Relaxed surfaces of Sn5S16Ga2In2 (P-3m1)

Miller indices refer to the conventional cell with roughly a = 3.7 Å, c = 46.7 Å. A slab's termination, or an adsorbate's site, needn't be the most stable one. Unless it was free, the lattice is the bulk crystal's, which may come from another functional.

A (0001) slab (2 Ga, 2 In, 16 S and 5 Sn atoms), relaxed in r2SCAN+rVV10 with the first 19 atoms held:
25
Lattice="3.6755 0 0 -1.8377 3.183 0 0 0 57.844" pbc="T T F"
S 0 2.122 12.884
Sn 1.838 1.061 14.311
S 0 0 15.737
S 0 2.122 18.525
Sn 1.838 1.061 19.953
S 0 0 21.38
S 0 2.122 24.208
In 1.838 1.061 25.478
S 0 0 27.137
Ga 0 0 29.314
S 0 2.122 30.294
S 1.838 1.061 33.171
Sn 0 0 34.599
S 0 2.122 36.027
S 1.838 1.061 38.904
Ga 0 0 39.884
S 0 0 42.061
In 0 2.122 43.721
S 1.838 1.061 44.99
S 0 0 6.856
Sn 0 2.122 8.314
S 1.838 1.061 9.772
S 0 0 48.063
Sn 0 2.122 49.523
S 1.838 1.061 50.981

A (0001) slab (2 Ga, 2 In, 16 S and 5 Sn atoms), relaxed in r2SCAN+rVV10:
25
Lattice="3.6755 0 0 -1.8377 3.183 0 0 0 57.7713" pbc="T T F"
S 0 2.122 6.267
Sn 1.838 1.061 7.726
S 0 0 9.185
S 0 2.122 12.218
Sn 1.838 1.061 13.677
S 0 0 15.136
S 0 2.122 18.19
In 1.838 1.061 19.489
S 0 0 21.168
Ga 0 0 23.354
S 0 2.122 24.352
S 1.838 1.061 27.427
Sn 0 0 28.886
S 0 2.122 30.344
S 1.838 1.061 33.419
Ga 0 0 34.417
S 0 0 36.603
In 0 2.122 38.283
S 1.838 1.061 39.582
S 0 0 42.635
Sn 0 2.122 44.094
S 1.838 1.061 45.553
S 0 0 48.586
Sn 0 2.122 50.045
S 1.838 1.061 51.504

A (0001) slab (4 Ga, 4 In, 32 S and 10 Sn atoms), relaxed in r2SCAN+rVV10 with the first 26 atoms held:
50
Lattice="3.6755 0 0 -1.8377 3.183 0 0 0 104.0625" pbc="T T F"
Sn 0 0 28.886
S 0 2.122 30.314
S 1.838 1.061 33.191
Ga 0 0 34.171
S 0 0 36.348
In 0 2.122 38.007
S 1.838 1.061 39.277
S 0 0 42.105
Sn 0 2.122 43.532
S 1.838 1.061 44.96
S 0 0 47.748
Sn 0 2.122 49.174
S 1.838 1.061 50.601
S 0 2.122 53.461
Sn 1.838 1.061 54.888
S 0 0 56.315
S 0 2.122 59.102
Sn 1.838 1.061 60.53
S 0 0 61.958
S 0 2.122 64.786
In 1.838 1.061 66.055
S 0 0 67.715
Ga 0 0 69.892
S 0 2.122 70.872
S 1.838 1.061 73.749
Sn 0 0 75.177
S 0 2.122 6.264
Sn 1.838 1.061 7.723
S 0 0 9.183
S 0 2.122 12.213
Sn 1.838 1.061 13.672
S 0 0 15.131
S 0 2.122 18.182
In 1.838 1.061 19.48
S 0 0 21.16
Ga 0 0 23.346
S 0 2.122 24.344
S 1.838 1.061 27.424
S 0 2.122 76.639
S 1.838 1.061 79.719
Ga 0 0 80.716
S 0 0 82.902
In 0 2.122 84.582
S 1.838 1.061 85.88
S 0 0 88.932
Sn 0 2.122 90.39
S 1.838 1.061 91.85
S 0 0 94.88
Sn 0 2.122 96.339
S 1.838 1.061 97.798
